Relaxed structures from a DFT study of the reaction Be (adatom) + Al (top layer) → Be (top layer) + Al (adatom) (incorporation of an adatom) on clean AlN(10-10)

They can include metastable forms and reference structures, such as a clean host or a free molecule. Learned potentials proposed many of the starting structures, and made any amorphous part.

A slab (Al48BeH16N48), relaxed in r2SCAN+rVV10 with the first 48 atoms held:
113
Lattice="12.4152 0 0 0 9.9456 0 0 0 22.5" pbc="T T F"
H 0 4.48 6
H 3.104 4.48 6
H 6.208 4.48 6
H 9.311 4.48 6
H 0 9.453 6
H 3.104 9.453 6
H 6.208 9.453 6
H 9.311 9.453 6
H 0 2.213 6.542
H 3.104 2.213 6.542
H 6.208 2.213 6.542
H 9.311 2.213 6.542
H 0 7.186 6.542
H 3.104 7.186 6.542
H 6.208 7.186 6.542
H 9.311 7.186 6.542
Al 0 0 7.501
Al 3.104 0 7.501
Al 6.208 0 7.501
Al 9.311 0 7.501
N 0 1.898 7.501
N 3.104 1.898 7.501
N 6.208 1.898 7.501
N 9.311 1.898 7.501
Al 0 4.973 7.501
Al 3.104 4.973 7.501
Al 6.208 4.973 7.501
Al 9.311 4.973 7.501
N 0 6.871 7.501
N 3.104 6.871 7.501
N 6.208 6.871 7.501
N 9.311 6.871 7.501
Al 1.552 2.486 8.397
Al 4.656 2.486 8.397
Al 7.76 2.486 8.397
Al 10.863 2.486 8.397
N 1.552 4.385 8.397
N 4.656 4.385 8.397
N 7.76 4.385 8.397
N 10.863 4.385 8.397
Al 1.552 7.459 8.397
Al 4.656 7.459 8.397
Al 7.76 7.459 8.397
Al 10.863 7.459 8.397
N 1.552 9.357 8.397
N 4.656 9.357 8.397
N 7.76 9.357 8.397
N 10.863 9.357 8.397
N 1.564 1.887 10.202
N 4.643 1.875 10.154
N 7.773 1.875 10.154
N 10.851 1.887 10.202
Al 1.561 4.925 10.221
Al 4.637 4.941 10.171
Al 7.778 4.941 10.171
Al 10.854 4.925 10.221
N 1.555 6.842 10.186
N 4.647 6.845 10.171
N 7.768 6.845 10.171
N 10.86 6.842 10.187
Al 1.553 9.917 10.202
Al 4.649 9.92 10.186
Al 7.766 9.92 10.187
Al 10.862 9.917 10.202
Al 6.208 2.464 11.002
N 6.208 4.362 11.004
Al 6.208 7.476 10.998
N 6.208 9.329 11.04
Al 0 2.479 11.07
Al 3.138 2.474 11.098
Al 9.278 2.474 11.098
N 0 4.364 11.113
N 3.134 4.363 11.134
N 9.281 4.363 11.134
Al 0 7.451 11.056
Al 3.104 7.455 11.056
Al 9.312 7.455 11.056
N 0 9.34 11.091
N 3.105 9.344 11.096
N 9.31 9.344 11.096
N 6.208 1.813 12.71
Al 6.208 4.994 12.732
N 6.208 6.857 12.822
N 0 1.86 12.916
N 0 6.817 12.897
N 3.126 6.801 12.903
N 9.289 6.801 12.903
Al 6.208 9.904 12.889
N 3.163 1.886 12.955
N 9.253 1.886 12.955
Al 0 4.915 12.991
Al 3.171 4.891 13.015
Al 9.244 4.891 13.014
Al 0 9.895 12.969
Al 3.11 9.922 12.972
Al 9.305 9.922 12.972
Al 1.562 7.552 13.532
Al 4.664 7.593 13.503
Al 7.751 7.593 13.503
Al 10.853 7.552 13.532
Al 1.575 2.587 13.561
Al 10.84 2.587 13.561
N 1.559 9.305 13.72
N 4.671 9.333 13.707
N 7.744 9.333 13.707
N 10.856 9.305 13.72
Al 4.804 2.431 13.761
Al 7.612 2.432 13.761
N 1.582 4.344 13.754
N 4.824 4.346 13.794
N 7.592 4.346 13.794
N 10.833 4.344 13.753
Be 6.207 3.985 14.733

A slab (Al48BeH16N48), relaxed in r2SCAN+rVV10 with the first 48 atoms held:
113
Lattice="12.4152 0 0 0 9.9456 0 0 0 22.5" pbc="T T F"
H 0 4.48 6
H 3.104 4.48 6
H 6.208 4.48 6
H 9.311 4.48 6
H 0 9.453 6
H 3.104 9.453 6
H 6.208 9.453 6
H 9.311 9.453 6
H 0 2.213 6.542
H 3.104 2.213 6.542
H 6.208 2.213 6.542
H 9.311 2.213 6.542
H 0 7.186 6.542
H 3.104 7.186 6.542
H 6.208 7.186 6.542
H 9.311 7.186 6.542
Al 0 0 7.501
Al 3.104 0 7.501
Al 6.208 0 7.501
Al 9.311 0 7.501
N 0 1.898 7.501
N 3.104 1.898 7.501
N 6.208 1.898 7.501
N 9.311 1.898 7.501
Al 0 4.973 7.501
Al 3.104 4.973 7.501
Al 6.208 4.973 7.501
Al 9.311 4.973 7.501
N 0 6.871 7.501
N 3.104 6.871 7.501
N 6.208 6.871 7.501
N 9.311 6.871 7.501
Al 1.552 2.486 8.397
Al 4.656 2.486 8.397
Al 7.76 2.486 8.397
Al 10.863 2.486 8.397
N 1.552 4.385 8.397
N 4.656 4.385 8.397
N 7.76 4.385 8.397
N 10.863 4.385 8.397
Al 1.552 7.459 8.397
Al 4.656 7.459 8.397
Al 7.76 7.459 8.397
Al 10.863 7.459 8.397
N 1.552 9.357 8.397
N 4.656 9.357 8.397
N 7.76 9.357 8.397
N 10.863 9.357 8.397
N 1.552 1.875 10.178
N 4.654 1.876 10.177
N 7.76 1.875 10.174
N 10.865 1.876 10.177
Al 1.552 4.94 10.2
Al 4.658 4.945 10.196
Al 10.861 4.945 10.196
Al 7.759 4.95 10.187
N 1.552 6.847 10.182
N 4.665 6.849 10.179
N 7.76 6.848 10.169
N 10.854 6.849 10.179
Al 1.552 9.906 10.197
Al 4.656 9.906 10.197
Al 7.76 9.908 10.194
Al 10.863 9.906 10.197
Al 0.001 2.482 11.044
Al 3.103 2.482 11.044
Al 6.208 2.465 11.039
Al 9.311 2.465 11.039
N 3.109 4.367 11.094
N 6.224 4.354 11.1
N 9.295 4.354 11.1
N 12.41 4.367 11.094
Al 3.111 7.45 11.051
Al 12.408 7.45 11.052
Al 6.228 7.467 11.07
Al 9.291 7.467 11.07
N 0 9.335 11.085
N 3.104 9.335 11.085
N 6.21 9.351 11.082
N 9.31 9.351 11.082
N 0.001 1.848 12.874
N 3.103 1.848 12.874
N 6.209 1.855 12.877
N 9.31 1.855 12.877
Al 6.157 4.96 12.912
Al 9.362 4.96 12.911
N 3.106 6.823 12.894
N 6.214 6.836 12.86
N 9.305 6.835 12.86
N 12.413 6.823 12.894
Al 0.002 4.925 12.971
Al 3.101 4.925 12.971
Al 3.107 9.891 12.954
Al 6.228 9.867 12.96
Al 9.291 9.867 12.96
Al 12.412 9.891 12.954
Al 7.76 2.517 13.54
Al 1.552 2.581 13.524
Al 4.651 2.577 13.52
Al 10.868 2.576 13.52
Al 1.552 7.569 13.531
Al 4.674 7.564 13.528
Al 10.845 7.564 13.528
N 1.552 4.329 13.735
N 4.664 4.327 13.735
N 10.855 4.327 13.735
N 1.552 9.319 13.724
N 4.658 9.318 13.719
N 7.76 9.315 13.744
N 10.861 9.318 13.719
N 7.76 4.314 13.846
Al 7.759 7.499 13.876
Be 7.759 5.4 14.963

A slab (Al48BeH16N48), relaxed in r2SCAN+rVV10 with the first 48 atoms held:
113
Lattice="12.4152 0 0 0 9.9456 0 0 0 22.5" pbc="T T F"
H 0 4.48 6
H 3.104 4.48 6
H 6.208 4.48 6
H 9.311 4.48 6
H 0 9.453 6
H 3.104 9.453 6
H 6.208 9.453 6
H 9.311 9.453 6
H 0 2.213 6.542
H 3.104 2.213 6.542
H 6.208 2.213 6.542
H 9.311 2.213 6.542
H 0 7.186 6.542
H 3.104 7.186 6.542
H 6.208 7.186 6.542
H 9.311 7.186 6.542
Al 0 0 7.501
Al 3.104 0 7.501
Al 6.208 0 7.501
Al 9.311 0 7.501
N 0 1.898 7.501
N 3.104 1.898 7.501
N 6.208 1.898 7.501
N 9.311 1.898 7.501
Al 0 4.973 7.501
Al 3.104 4.973 7.501
Al 6.208 4.973 7.501
Al 9.311 4.973 7.501
N 0 6.871 7.501
N 3.104 6.871 7.501
N 6.208 6.871 7.501
N 9.311 6.871 7.501
Al 1.552 2.486 8.397
Al 4.656 2.486 8.397
Al 7.76 2.486 8.397
Al 10.863 2.486 8.397
N 1.552 4.385 8.397
N 4.656 4.385 8.397
N 7.76 4.385 8.397
N 10.863 4.385 8.397
Al 1.552 7.459 8.397
Al 4.656 7.459 8.397
Al 7.76 7.459 8.397
Al 10.863 7.459 8.397
N 1.552 9.357 8.397
N 4.656 9.357 8.397
N 7.76 9.357 8.397
N 10.863 9.357 8.397
N 1.552 1.878 10.184
N 4.662 1.882 10.18
N 7.759 1.875 10.17
N 10.857 1.882 10.18
Al 1.552 4.935 10.2
Al 4.657 4.932 10.198
Al 7.76 4.94 10.189
Al 10.862 4.932 10.198
N 1.552 6.847 10.179
N 4.656 6.843 10.178
N 7.759 6.847 10.176
N 10.863 6.843 10.178
Al 1.552 9.913 10.197
Al 4.654 9.918 10.193
Al 7.759 9.915 10.191
Al 10.865 9.918 10.193
Al 0 7.455 11.046
Al 3.104 7.455 11.046
Al 6.206 7.458 11.037
Al 9.313 7.458 11.037
Al 3.11 2.48 11.055
Al 6.225 2.475 11.066
Al 9.294 2.475 11.066
Al 12.409 2.48 11.055
N 3.106 4.365 11.092
N 6.221 4.367 11.097
N 9.298 4.367 11.097
N 12.412 4.365 11.092
N -0.001 9.341 11.087
N 3.105 9.341 11.087
N 6.206 9.336 11.074
N 9.313 9.336 11.074
N 3.112 1.857 12.896
N 6.213 1.853 12.864
N 9.306 1.853 12.865
N 12.407 1.857 12.896
Al 6.192 4.93 12.929
Al 9.327 4.93 12.929
N -0.001 6.82 12.881
N 3.104 6.82 12.881
N 6.214 6.83 12.877
N 9.305 6.83 12.877
Al 6.189 9.904 12.932
Al 9.33 9.904 12.932
Al 3.105 4.919 12.964
Al 12.414 4.919 12.964
Al 0.001 9.9 12.961
Al 3.103 9.9 12.961
Al 1.552 2.59 13.534
Al 4.679 2.583 13.549
Al 10.84 2.583 13.549
Al 1.552 7.562 13.525
Al 4.654 7.563 13.522
Al 7.759 7.601 13.507
Al 10.865 7.563 13.522
N 1.552 4.34 13.732
N 4.667 4.342 13.729
N 10.851 4.342 13.729
N 1.552 9.311 13.724
N 4.655 9.309 13.72
N 10.864 9.309 13.72
N 7.76 9.353 13.697
Al 7.76 2.304 13.817
N 7.759 4.4 13.796
Be 7.758 3.949 15.24

A slab (Al48BeH16N48), relaxed in r2SCAN+rVV10 with the first 48 atoms held:
113
Lattice="12.4152 0 0 0 9.9456 0 0 0 22.5" pbc="T T F"
H 0 4.48 6
H 3.104 4.48 6
H 6.208 4.48 6
H 9.311 4.48 6
H 0 9.453 6
H 3.104 9.453 6
H 6.208 9.453 6
H 9.311 9.453 6
H 0 2.213 6.542
H 3.104 2.213 6.542
H 6.208 2.213 6.542
H 9.311 2.213 6.542
H 0 7.186 6.542
H 3.104 7.186 6.542
H 6.208 7.186 6.542
H 9.311 7.186 6.542
Al 0 0 7.501
Al 3.104 0 7.501
Al 6.208 0 7.501
Al 9.311 0 7.501
N 0 1.898 7.501
N 3.104 1.898 7.501
N 6.208 1.898 7.501
N 9.311 1.898 7.501
Al 0 4.973 7.501
Al 3.104 4.973 7.501
Al 6.208 4.973 7.501
Al 9.311 4.973 7.501
N 0 6.871 7.501
N 3.104 6.871 7.501
N 6.208 6.871 7.501
N 9.311 6.871 7.501
Al 1.552 2.486 8.397
Al 4.656 2.486 8.397
Al 7.76 2.486 8.397
Al 10.863 2.486 8.397
N 1.552 4.385 8.397
N 4.656 4.385 8.397
N 7.76 4.385 8.397
N 10.863 4.385 8.397
Al 1.552 7.459 8.397
Al 4.656 7.459 8.397
Al 7.76 7.459 8.397
Al 10.863 7.459 8.397
N 1.552 9.357 8.397
N 4.656 9.357 8.397
N 7.76 9.357 8.397
N 10.863 9.357 8.397
N 1.555 1.877 10.179
N 4.656 1.87 10.158
N 7.757 1.877 10.179
N 10.863 1.88 10.185
Al 1.55 4.938 10.192
Al 4.656 4.944 10.178
Al 7.761 4.938 10.192
Al 10.863 4.936 10.205
N 1.558 6.848 10.183
N 4.656 6.848 10.177
N 7.753 6.848 10.183
N 10.863 6.847 10.183
Al 1.555 9.912 10.199
Al 4.656 9.912 10.193
Al 7.756 9.912 10.199
Al 10.863 9.912 10.198
Al 0.007 2.482 11.053
Al 3.121 2.458 11.054
Al 6.19 2.458 11.054
Al 9.305 2.482 11.053
N 0.007 4.369 11.1
N 3.115 4.355 11.07
N 6.197 4.355 11.07
N 9.305 4.369 11.1
Al 0.003 7.454 11.052
Al 3.113 7.466 11.053
Al 6.198 7.466 11.053
Al 9.309 7.454 11.052
N 0.001 9.338 11.087
N 3.107 9.346 11.09
N 6.204 9.346 11.091
N 9.311 9.338 11.087
N 0.018 1.861 12.89
N 3.187 1.901 12.876
N 6.125 1.901 12.876
N 9.293 1.861 12.89
Al 3.073 4.889 12.884
Al 6.238 4.889 12.884
N 0.009 6.827 12.896
N 3.115 6.791 12.882
N 6.197 6.791 12.882
N 9.302 6.827 12.896
Al 3.139 0 12.97
Al 6.173 0 12.97
Al 0.007 4.921 12.98
Al 9.305 4.921 12.98
Al 0.008 9.904 12.957
Al 9.304 9.904 12.957
Be 4.656 2.579 13.337
Al 1.608 2.57 13.52
Al 7.703 2.57 13.52
Al 10.863 2.586 13.528
Al 1.571 7.579 13.52
Al 7.74 7.58 13.52
Al 10.863 7.572 13.527
Al 4.656 7.552 13.588
N 4.656 4.225 13.733
N 1.573 4.329 13.747
N 7.739 4.329 13.746
N 10.863 4.337 13.737
N 1.572 9.332 13.71
N 4.656 9.294 13.726
N 7.739 9.332 13.71
N 10.863 9.323 13.72
Al 4.656 5.036 15.344

A slab (Al48BeH16N48), relaxed in r2SCAN+rVV10 with the first 48 atoms held:
113
Lattice="12.4152 0 0 0 9.9456 0 0 0 22.5" pbc="T T F"
H 0 4.48 6
H 3.104 4.48 6
H 6.208 4.48 6
H 9.311 4.48 6
H 0 9.453 6
H 3.104 9.453 6
H 6.208 9.453 6
H 9.311 9.453 6
H 0 2.213 6.542
H 3.104 2.213 6.542
H 6.208 2.213 6.542
H 9.311 2.213 6.542
H 0 7.186 6.542
H 3.104 7.186 6.542
H 6.208 7.186 6.542
H 9.311 7.186 6.542
Al 0 0 7.501
Al 3.104 0 7.501
Al 6.208 0 7.501
Al 9.311 0 7.501
N 0 1.898 7.501
N 3.104 1.898 7.501
N 6.208 1.898 7.501
N 9.311 1.898 7.501
Al 0 4.973 7.501
Al 3.104 4.973 7.501
Al 6.208 4.973 7.501
Al 9.311 4.973 7.501
N 0 6.871 7.501
N 3.104 6.871 7.501
N 6.208 6.871 7.501
N 9.311 6.871 7.501
Al 1.552 2.486 8.397
Al 4.656 2.486 8.397
Al 7.76 2.486 8.397
Al 10.863 2.486 8.397
N 1.552 4.385 8.397
N 4.656 4.385 8.397
N 7.76 4.385 8.397
N 10.863 4.385 8.397
Al 1.552 7.459 8.397
Al 4.656 7.459 8.397
Al 7.76 7.459 8.397
Al 10.863 7.459 8.397
N 1.552 9.357 8.397
N 4.656 9.357 8.397
N 7.76 9.357 8.397
N 10.863 9.357 8.397
N 1.557 1.88 10.183
N 4.649 1.87 10.155
N 7.762 1.876 10.175
N 10.861 1.883 10.19
Al 1.559 4.931 10.213
Al 4.639 4.943 10.173
Al 7.77 4.944 10.174
Al 10.861 4.932 10.214
N 1.554 6.844 10.185
N 4.655 6.848 10.176
N 10.861 6.844 10.187
N 7.761 6.85 10.178
Al 1.558 9.912 10.202
Al 4.648 9.913 10.192
Al 7.76 9.914 10.195
Al 10.866 9.913 10.199
Al 6.191 2.454 11.036
N 6.207 4.351 11.012
Al 6.204 7.48 11.025
Al 0.009 2.481 11.062
Al 3.122 2.472 11.067
Al 9.301 2.483 11.059
N 0.001 4.366 11.106
N 3.126 4.365 11.111
N 9.288 4.371 11.123
Al 0.003 7.452 11.057
Al 3.105 7.452 11.059
Al 9.31 7.453 11.055
N 0.001 9.338 11.088
N 3.107 9.337 11.095
N 6.204 9.35 11.077
N 9.311 9.339 11.089
N 6.124 1.887 12.845
Al 6.199 4.926 12.765
N 6.21 6.81 12.849
N 0.019 1.86 12.901
N 3.192 1.907 12.884
N 9.289 1.875 12.901
N 0.005 6.823 12.901
N 3.121 6.779 12.9
N 9.286 6.819 12.911
Al 3.138 0.004 12.976
Al 6.166 0 12.955
Al 0.009 4.916 12.99
Al 3.143 4.869 13.001
Al 9.271 4.914 13.004
Al 0.01 9.9 12.96
Al 9.31 9.911 12.954
Be 4.669 2.592 13.333
Al 1.614 2.574 13.54
Al 10.868 2.588 13.541
Al 1.574 7.567 13.53
Al 4.659 7.563 13.507
Al 7.737 7.609 13.51
Al 10.86 7.563 13.535
Al 7.685 2.505 13.557
N 10.841 4.342 13.743
N 1.573 9.322 13.707
N 4.66 9.289 13.724
N 10.861 9.317 13.714
N 7.738 9.357 13.701
N 4.77 4.237 13.751
N 1.57 4.329 13.752
N 7.633 4.321 13.79
Al 6.029 4.064 15.225

A slab (Al48BeH16N48), relaxed in r2SCAN+rVV10 with the first 48 atoms held:
113
Lattice="12.4152 0 0 0 9.9456 0 0 0 22.5" pbc="T T F"
H 0 4.48 6
H 3.104 4.48 6
H 6.208 4.48 6
H 9.311 4.48 6
H 0 9.453 6
H 3.104 9.453 6
H 6.208 9.453 6
H 9.311 9.453 6
H 0 2.213 6.542
H 3.104 2.213 6.542
H 6.208 2.213 6.542
H 9.311 2.213 6.542
H 0 7.186 6.542
H 3.104 7.186 6.542
H 6.208 7.186 6.542
H 9.311 7.186 6.542
Al 0 0 7.501
Al 3.104 0 7.501
Al 6.208 0 7.501
Al 9.311 0 7.501
N 0 1.898 7.501
N 3.104 1.898 7.501
N 6.208 1.898 7.501
N 9.311 1.898 7.501
Al 0 4.973 7.501
Al 3.104 4.973 7.501
Al 6.208 4.973 7.501
Al 9.311 4.973 7.501
N 0 6.871 7.501
N 3.104 6.871 7.501
N 6.208 6.871 7.501
N 9.311 6.871 7.501
Al 1.552 2.486 8.397
Al 4.656 2.486 8.397
Al 7.76 2.486 8.397
Al 10.863 2.486 8.397
N 1.552 4.385 8.397
N 4.656 4.385 8.397
N 7.76 4.385 8.397
N 10.863 4.385 8.397
Al 1.552 7.459 8.397
Al 4.656 7.459 8.397
Al 7.76 7.459 8.397
Al 10.863 7.459 8.397
N 1.552 9.357 8.397
N 4.656 9.357 8.397
N 7.76 9.357 8.397
N 10.863 9.357 8.397
N 1.561 1.871 10.188
N 4.654 1.871 10.163
N 7.756 1.877 10.179
N 10.86 1.874 10.194
Al 1.552 4.935 10.197
Al 4.646 4.933 10.19
Al 7.765 4.937 10.187
Al 10.866 4.936 10.198
N 4.647 6.846 10.165
N 7.77 6.85 10.167
N 1.553 6.855 10.184
N 10.859 6.856 10.187
Al 1.564 9.91 10.219
Al 4.639 9.921 10.174
Al 7.767 9.923 10.177
Al 10.861 9.91 10.216
Al 6.186 2.504 11.044
N 6.214 4.372 11.042
Al 6.205 7.429 11.01
N 6.204 9.323 11.037
Al 0.012 2.478 11.065
Al 3.125 2.477 11.085
Al 9.302 2.481 11.061
N 3.096 4.367 11.069
N 9.313 4.368 11.088
N 12.414 4.367 11.087
Al 3.111 7.446 11.058
Al 0.002 7.455 11.055
Al 9.304 7.455 11.055
N 0.001 9.34 11.112
N 3.135 9.334 11.137
N 9.283 9.343 11.132
Al 6.179 0.044 12.764
N 6.204 6.793 12.796
N 9.269 1.849 12.925
N 0.019 1.855 12.912
N 3.193 1.869 12.904
N 6.146 1.894 12.853
Al 6.173 4.878 12.916
N 0.002 6.832 12.894
N 3.115 6.819 12.892
N 9.299 6.85 12.9
Al 0.009 4.916 12.962
Al 3.127 4.878 12.956
Al 9.312 4.928 12.952
Al 0.012 9.903 12.991
Al 3.152 9.942 13.016
Al 9.278 9.9 13.002
Be 4.652 2.682 13.368
Al 1.622 2.585 13.541
Al 7.689 2.635 13.514
Al 10.861 2.588 13.539
Al 1.566 7.559 13.534
Al 10.866 7.567 13.538
N 4.662 4.244 13.636
Al 4.685 7.441 13.56
Al 7.712 7.448 13.579
N 1.556 4.34 13.719
N 10.859 4.342 13.716
N 7.751 4.385 13.706
N 1.588 9.313 13.748
N 4.789 9.268 13.827
N 7.617 9.3 13.807
N 10.842 9.32 13.751
Al 6.203 9.068 15.178

A slab (Al48BeH16N48), relaxed in r2SCAN+rVV10 with the first 48 atoms held:
113
Lattice="12.4152 0 0 0 9.9456 0 0 0 22.5" pbc="T T F"
H 0 4.48 6
H 3.104 4.48 6
H 6.208 4.48 6
H 9.311 4.48 6
H 0 9.453 6
H 3.104 9.453 6
H 6.208 9.453 6
H 9.311 9.453 6
H 0 2.213 6.542
H 3.104 2.213 6.542
H 6.208 2.213 6.542
H 9.311 2.213 6.542
H 0 7.186 6.542
H 3.104 7.186 6.542
H 6.208 7.186 6.542
H 9.311 7.186 6.542
Al 0 0 7.501
Al 3.104 0 7.501
Al 6.208 0 7.501
Al 9.311 0 7.501
N 0 1.898 7.501
N 3.104 1.898 7.501
N 6.208 1.898 7.501
N 9.311 1.898 7.501
Al 0 4.973 7.501
Al 3.104 4.973 7.501
Al 6.208 4.973 7.501
Al 9.311 4.973 7.501
N 0 6.871 7.501
N 3.104 6.871 7.501
N 6.208 6.871 7.501
N 9.311 6.871 7.501
Al 1.552 2.486 8.397
Al 4.656 2.486 8.397
Al 7.76 2.486 8.397
Al 10.863 2.486 8.397
N 1.552 4.385 8.397
N 4.656 4.385 8.397
N 7.76 4.385 8.397
N 10.863 4.385 8.397
Al 1.552 7.459 8.397
Al 4.656 7.459 8.397
Al 7.76 7.459 8.397
Al 10.863 7.459 8.397
N 1.552 9.357 8.397
N 4.656 9.357 8.397
N 7.76 9.357 8.397
N 10.863 9.357 8.397
N 1.549 1.876 10.175
N 4.662 1.87 10.155
N 7.754 1.88 10.183
N 10.866 1.883 10.19
Al 1.541 4.944 10.174
Al 4.672 4.943 10.172
Al 7.752 4.931 10.213
Al 10.865 4.932 10.214
N 4.657 6.848 10.176
N 7.757 6.844 10.185
N 10.866 6.844 10.187
N 1.551 6.85 10.178
Al 1.552 9.914 10.195
Al 4.664 9.913 10.191
Al 7.754 9.912 10.202
Al 10.861 9.913 10.199
Al 3.121 2.454 11.036
N 3.105 4.351 11.012
Al 3.107 7.48 11.025
Al 0.01 2.483 11.059
Al 6.189 2.472 11.067
Al 9.302 2.481 11.062
N 0.024 4.371 11.123
N 6.185 4.365 11.111
N 9.31 4.366 11.107
Al 0.001 7.454 11.055
Al 6.206 7.452 11.059
Al 9.309 7.452 11.057
N 0 9.339 11.089
N 3.107 9.35 11.077
N 6.204 9.337 11.095
N 9.311 9.338 11.088
N 3.187 1.887 12.844
Al 3.113 4.927 12.764
N 3.101 6.811 12.849
N 0.022 1.876 12.902
N 6.119 1.907 12.885
N 9.293 1.86 12.901
N 0.025 6.818 12.911
N 6.19 6.779 12.901
N 9.306 6.823 12.901
Al 3.145 0 12.954
Al 6.173 0.005 12.977
Al 0.04 4.914 13.004
Al 6.168 4.869 13.001
Al 9.303 4.916 12.989
Al 0.002 9.911 12.954
Al 9.301 9.9 12.96
Be 4.642 2.593 13.334
Al 7.698 2.574 13.54
Al 10.858 2.588 13.541
Al 1.575 7.609 13.51
Al 4.652 7.563 13.507
Al 7.737 7.567 13.53
Al 10.867 7.563 13.535
Al 1.627 2.503 13.558
N 10.886 4.342 13.744
N 4.651 9.289 13.724
N 7.738 9.322 13.708
N 10.866 9.317 13.715
N 1.573 9.357 13.702
N 4.54 4.238 13.751
N 1.68 4.321 13.79
N 7.741 4.329 13.753
Al 3.272 4.063 15.22

A slab (Al48BeH16N48), relaxed in r2SCAN+rVV10 with the first 48 atoms held:
113
Lattice="12.4152 0 0 0 9.9456 0 0 0 22.5" pbc="T T F"
H 0 4.48 6
H 3.104 4.48 6
H 6.208 4.48 6
H 9.311 4.48 6
H 0 9.453 6
H 3.104 9.453 6
H 6.208 9.453 6
H 9.311 9.453 6
H 0 2.213 6.542
H 3.104 2.213 6.542
H 6.208 2.213 6.542
H 9.311 2.213 6.542
H 0 7.186 6.542
H 3.104 7.186 6.542
H 6.208 7.186 6.542
H 9.311 7.186 6.542
Al 0 0 7.501
Al 3.104 0 7.501
Al 6.208 0 7.501
Al 9.311 0 7.501
N 0 1.898 7.501
N 3.104 1.898 7.501
N 6.208 1.898 7.501
N 9.311 1.898 7.501
Al 0 4.973 7.501
Al 3.104 4.973 7.501
Al 6.208 4.973 7.501
Al 9.311 4.973 7.501
N 0 6.871 7.501
N 3.104 6.871 7.501
N 6.208 6.871 7.501
N 9.311 6.871 7.501
Al 1.552 2.486 8.397
Al 4.656 2.486 8.397
Al 7.76 2.486 8.397
Al 10.863 2.486 8.397
N 1.552 4.385 8.397
N 4.656 4.385 8.397
N 7.76 4.385 8.397
N 10.863 4.385 8.397
Al 1.552 7.459 8.397
Al 4.656 7.459 8.397
Al 7.76 7.459 8.397
Al 10.863 7.459 8.397
N 1.552 9.357 8.397
N 4.656 9.357 8.397
N 7.76 9.357 8.397
N 10.863 9.357 8.397
N 1.562 1.874 10.184
N 4.656 1.873 10.167
N 7.75 1.874 10.185
N 10.863 1.877 10.188
Al 1.548 4.933 10.193
Al 4.656 4.93 10.194
Al 7.763 4.933 10.193
Al 10.863 4.934 10.198
N 4.656 6.846 10.174
N 1.546 6.85 10.175
N 7.765 6.85 10.175
N 10.863 6.85 10.178
Al 1.554 9.916 10.198
Al 4.656 9.923 10.184
Al 7.758 9.916 10.197
Al 10.863 9.914 10.204
Al 3.1 7.437 11.031
Al 6.211 7.437 11.031
Al 9.314 7.456 11.045
Al 12.413 7.456 11.046
Al 0.01 2.481 11.06
Al 3.125 2.489 11.072
Al 6.186 2.489 11.072
Al 9.302 2.48 11.06
N -0.001 4.366 11.086
N 3.097 4.372 11.065
N 6.215 4.372 11.065
N 9.312 4.366 11.086
N 0.006 9.342 11.1
N 3.121 9.328 11.1
N 6.191 9.327 11.099
N 9.305 9.342 11.1
Al 3.079 0.009 12.91
Al 6.233 0.008 12.908
N 0.023 1.859 12.905
N 3.181 1.875 12.891
N 6.131 1.875 12.891
N 9.289 1.859 12.905
Al 3.125 4.879 12.948
Al 6.186 4.879 12.948
N 0 6.83 12.879
N 3.099 6.817 12.866
N 6.212 6.817 12.865
N 9.312 6.83 12.879
Al 0.005 4.919 12.957
Al 9.307 4.919 12.957
Al 0.006 9.908 12.977
Al 9.305 9.908 12.977
Be 4.656 2.687 13.368
Al 1.614 2.599 13.534
Al 7.697 2.599 13.534
Al 10.863 2.594 13.533
Al 4.656 7.481 13.483
Al 1.553 7.557 13.515
Al 7.758 7.557 13.515
Al 10.863 7.565 13.525
N 4.656 4.248 13.64
N 10.863 4.346 13.722
N 1.556 4.352 13.72
N 7.756 4.352 13.719
N 1.581 9.313 13.738
N 7.73 9.312 13.738
N 10.863 9.316 13.737
N 4.656 9.276 13.827
Al 4.668 9.945 15.55
